Relaxed structures from a DFT study of the reaction RuO4* → RuO3* + O* on Al-terminated RuAl(100) precovered with 2.8 CH3CH(CH2)CH3 per nm²

They can include metastable forms and reference structures, such as a clean host or a free molecule. Learned potentials proposed many of the starting structures, and made any amorphous part.

A slab (Al48C12H27Ru36), relaxed in rev-vdW-DF2 with the first 48 atoms held:
123
Lattice="10.7907 0 0 -4.1503 9.9606 0 0 0 27.5" pbc="T T F"
Al 0 0 6
Al 4.15 0.83 6
Al 8.3 1.66 6
Al 1.66 2.49 6
Al 5.81 3.32 6
Al -0.83 4.15 6
Al 3.32 4.98 6
Al 7.471 5.81 6
Al 0.83 6.64 6
Al 4.98 7.471 6
Al -1.66 8.3 6
Al 2.49 9.131 6
Ru 2.075 0.415 7.496
Ru 6.225 1.245 7.496
Ru -0.415 2.075 7.496
Ru 3.735 2.905 7.496
Ru 7.886 3.735 7.496
Ru 1.245 4.565 7.496
Ru 5.395 5.395 7.496
Ru -1.245 6.225 7.496
Ru 2.905 7.056 7.496
Ru 7.055 7.886 7.496
Ru 0.415 8.716 7.496
Ru 4.565 9.546 7.496
Al 0 0 8.993
Al 4.15 0.83 8.993
Al 8.3 1.66 8.993
Al 1.66 2.49 8.993
Al 5.81 3.32 8.993
Al -0.83 4.15 8.993
Al 3.32 4.98 8.993
Al 7.471 5.81 8.993
Al 0.83 6.64 8.993
Al 4.98 7.471 8.993
Al -1.66 8.3 8.993
Al 2.49 9.131 8.993
Ru 2.075 0.415 10.489
Ru 6.225 1.245 10.489
Ru -0.415 2.075 10.489
Ru 3.735 2.905 10.489
Ru 7.886 3.735 10.489
Ru 1.245 4.565 10.489
Ru 5.395 5.395 10.489
Ru -1.245 6.225 10.489
Ru 2.905 7.056 10.489
Ru 7.055 7.886 10.489
Ru 0.415 8.716 10.489
Ru 4.565 9.546 10.489
Al 0.003 -0.001 11.973
Al 4.151 0.816 11.978
Al 8.31 1.65 11.973
Al 1.661 2.496 11.991
Al 5.797 3.326 11.972
Al -0.83 4.155 11.97
Al 3.322 4.98 11.976
Al 7.481 5.814 11.971
Al 0.839 6.639 11.997
Al 4.971 7.468 11.992
Al -1.669 8.311 11.983
Al 2.484 9.129 11.976
Ru 2.072 0.445 13.539
Ru 6.229 1.254 13.52
Ru -0.389 2.083 13.521
Ru 3.712 2.885 13.527
Ru 7.879 3.726 13.509
Ru 1.244 4.568 13.521
Ru 5.401 5.422 13.524
Ru -1.216 6.244 13.529
Ru 2.902 7.058 13.535
Ru 7.029 7.878 13.524
Ru 0.41 8.684 13.541
Ru 4.567 9.517 13.525
Al 4.154 0.806 14.805
Al 8.33 1.643 14.777
Al 5.785 3.342 14.778
Al -0.827 4.155 14.768
Al 3.317 4.98 14.758
Al 7.492 5.814 14.774
Al -1.689 8.317 14.806
Al 2.488 9.129 14.788
Al 6.64 9.957 14.775
Al 1.659 2.528 15.089
Al 0.85 6.613 15.082
Al 4.964 7.462 15.09
H -1.114 7.781 17.04
C 1.558 2.471 17.108
H 3.965 3.86 17.137
C 0.821 6.782 17.099
C 4.897 7.303 17.109
H 5.886 9.889 17.133
H -1.5 5.292 17.228
H 0.797 1.698 17.328
H 4.228 6.44 17.299
H 1.577 7.561 17.32
H 3.433 1.409 17.372
H 3.564 8.987 17.414
H 1.115 3.42 17.475
H 5.892 6.983 17.485
H 1.21 5.857 17.569
C -0.505 7.165 17.767
C 2.822 2.168 17.926
C 4.412 8.493 17.95
C 3.689 3.413 18.109
C -1.347 5.938 18.111
C 5.514 9.538 18.116
H -2.34 6.215 18.5
H 4.625 3.191 18.647
H 9.322 0.468 18.667
H 3.142 4.182 18.681
H 0.226 8.976 18.741
H 6.376 9.108 18.654
H -0.835 5.33 18.876
C -0.313 8.051 19
H 1.897 0.639 19.182
H 3.068 7.337 19.223
C 2.488 1.56 19.293
C 3.888 8.064 19.325
H -1.276 8.332 19.457
H 0.283 7.518 19.759
H 3.396 1.318 19.87
H 1.889 2.274 19.883
H 4.694 7.584 19.904
H 3.514 8.922 19.907
